Relaxed point defects in In3TeSe3 (R-3)

Each is one defect in a periodic cell, named by the atoms that it adds and removes. Nearby atoms may have rearranged, and its site needn't be the most stable one. Unless it was free, the lattice is the bulk crystal's, which may come from another functional.

One In vacancy (In23Se24Te8), relaxed in r2SCAN+rVV10:
55
Lattice="-6.9951 -4.0386 9.7646 0 8.0773 9.7646 0 0 -29.2939" pbc="T T T"
In -2.346 0.028 -22.624
Se -1.197 2.003 -21.153
Se -5.927 -1.979 -18.079
Se -2.069 0.282 -17.409
Se -2.23 3.892 -17.213
In -1.157 6.18 -17.046
In -4.514 -0.136 -16.865
Te -0.112 7.726 -14.809
Te -4.067 -1.787 -14.491
Te -3.568 2.042 -14.243
In -2.518 0.039 -12.415
In -2.369 3.851 -12.293
In -5.749 -2.089 -12.192
In -5.559 1.995 -12.183
Se -1.316 6.044 -11.335
Se -1.16 1.912 -11.01
Se -4.652 -0.122 -10.86
Se -4.668 4.107 -10.925
Se -5.739 1.884 -8.226
Se -2.525 3.954 -8.196
Se -5.981 -2.203 -8.117
Se -2.379 0.239 -8.14
In -1.17 6.016 -7.392
In -4.797 -0.262 -6.959
In -0.969 2.127 -6.897
In -4.851 4.094 -6.907
Te -0.26 4.375 -5.103
Te -6.774 -0.386 -4.699
In -2.31 4.219 -3.023
In -6.057 1.801 -2.92
In -2.255 -0.18 -2.721
In -5.867 -1.908 -2.496
Se -1.292 2.037 -1.739
Se -4.6 3.755 -1.728
Se -1.114 6.143 -1.628
Se -4.536 0.085 -1.46
Se -5.852 2.001 1.174
Se -2.201 4.023 1.244
Se -5.811 -1.897 1.326
Se -2.389 0.039 1.303
In -4.561 3.938 2.422
In -1.313 6.119 2.472
In -4.71 0.132 2.726
In -1.253 1.959 2.765
Te -3.541 2.217 4.699
Te -2.993 6.267 4.798
Te -6.443 -3.647 4.884
In -5.798 2.001 6.733
In -2.387 4.011 6.787
In -5.83 -2.115 7.169
Se -4.663 -0.014 8.099
Se -4.677 4.043 8.153
Se -1.031 5.888 8.207
Se -5.82 1.983 11.489
In -4.706 4.224 12.379
